Relaxed crystal structures

CsFe2AsO3(AsO4) (P1), relaxed in r2SCAN+U:
{"group": "P1", "cell": {"a": 4.989, "b": 4.989, "c": 9.123, "alpha": 74.31, "beta": 89.5, "gamma": 60.79}, "sites": [["Cs", "1a", 0, 0, 0], ["Fe", "1a", 0.1555, 0.6545, 0.5009], ["Fe", "1a", 0.8436, 0.3456, 0.4955], ["As", "1a", 0.4279, 0.145, 0.2887], ["As", "1a", 0.5775, 0.8465, 0.7169], ["O", "1a", 0.1306, 0.0927, 0.3594], ["O", "1a", 0.2303, 0.2213, 0.6334], ["O", "1a", 0.3636, 0.2747, 0.0989], ["O", "1a", 0.4478, 0.4214, 0.3599], ["O", "1a", 0.5448, 0.5939, 0.6219], ["O", "1a", 0.7721, 0.7842, 0.3493], ["O", "1a", 0.8621, 0.9152, 0.623]]}

CsBi2Fe2O7 (P312), relaxed in r2SCAN+U:
{"group": "P312", "cell": {"a": 5.358, "c": 8.366}, "sites": [["Cs", "1d", "1/3", "2/3", 0.5], ["Fe", "1c", "1/3", "2/3", 0], ["Fe", "1e", "2/3", "1/3", 0], ["Bi", "2g", 0, 0, 0.2318], ["O", "1b", 0, 0, 0.5], ["O", "6l", 0.3681, -0.0011, 0.1327]]}

Cs3Fe5O12 (Pm), relaxed in r2SCAN+U:
{"group": "Pm", "cell": {"a": 5.219, "b": 8.603, "c": 7.133, "beta": 79.15}, "sites": [["Cs", "1a", 0.944, 0, 0.41], ["Cs", "2c", 0.4505, 0.2962, 0.4879], ["Fe", "2c", 0.5054, 0.1636, -0.0243], ["Fe", "2c", 0.0039, 0.3255, -0.0224], ["Fe", "1b", 0.5047, 0.5, -0.0275], ["O", "1a", 0.3835, 0, 0.1357], ["O", "2c", 0.3106, 0.3216, 0.1245], ["O", "2c", 0.7757, 0.1854, 0.1131], ["O", "1b", 0.8134, 0.5, 0.1098], ["O", "1a", 0.637, 0, 0.8202], ["O", "2c", 0.6931, 0.3188, 0.8233], ["O", "2c", 0.222, 0.1767, 0.8516], ["O", "1b", 0.194, 0.5, 0.8371]]}

CsFe2Sb2O7 (P1), relaxed in r2SCAN+U:
{"group": "P1", "cell": {"a": 5.195, "b": 5.197, "c": 9.464, "alpha": 89.69, "beta": 74.25, "gamma": 60.05}, "sites": [["Cs", "1a", 0, 0, 0], ["Fe", "1a", 0.3262, 0.8476, 0.5207], ["Fe", "1a", 0.65, 0.1702, 0.521], ["Sb", "1a", 0.1401, 0.4294, 0.2983], ["Sb", "1a", 0.8496, 0.5778, 0.7259], ["O", "1a", 0.0558, 0.1433, 0.4059], ["O", "1a", 0.2468, 0.2142, 0.663], ["O", "1a", 0.4065, 0.4528, 0.4021], ["O", "1a", 0.5514, 0.5506, 0.6555], ["O", "1a", 0.7088, 0.6449, 0.9316], ["O", "1a", 0.7516, 0.8029, 0.399], ["O", "1a", 0.8884, 0.9067, 0.6585]]}

Cs3Fe3Ru2O12 (P1), relaxed in r2SCAN+U:
{"group": "P1", "cell": {"a": 5.277, "b": 7.123, "c": 8.965, "alpha": 100.77, "beta": 91.3, "gamma": 96.77}, "sites": [["Cs", "1a", 0, 0, 0], ["Cs", "1a", 0.0815, 0.0008, 0.5997], ["Cs", "1a", 0.533, 0.0194, 0.3002], ["Fe", "1a", 0.0268, 0.4942, 0.4681], ["Fe", "1a", 0.0366, 0.5014, 0.8113], ["Fe", "1a", 0.0455, 0.5118, 0.159], ["Ru", "1a", 0.5314, 0.502, 0.6359], ["Ru", "1a", 0.5431, 0.5038, 0.9948], ["O", "1a", 0.164, 0.6694, 0.3295], ["O", "1a", 0.2281, 0.6446, 0.6703], ["O", "1a", 0.2359, 0.6461, 0.0131], ["O", "1a", 0.322, 0.3434, 0.4849], ["O", "1a", 0.3606, 0.3644, 0.7989], ["O", "1a", 0.3661, 0.3485, 0.0995], ["O", "1a", 0.7146, 0.6398, 0.8325], ["O", "1a", 0.7227, 0.6472, 0.5223], ["O", "1a", 0.743, 0.6719, 0.1359], ["O", "1a", 0.8295, 0.3519, 0.6227], ["O", "1a", 0.8582, 0.3693, 0.9676], ["O", "1a", 0.9143, 0.3395, 0.2671]]}
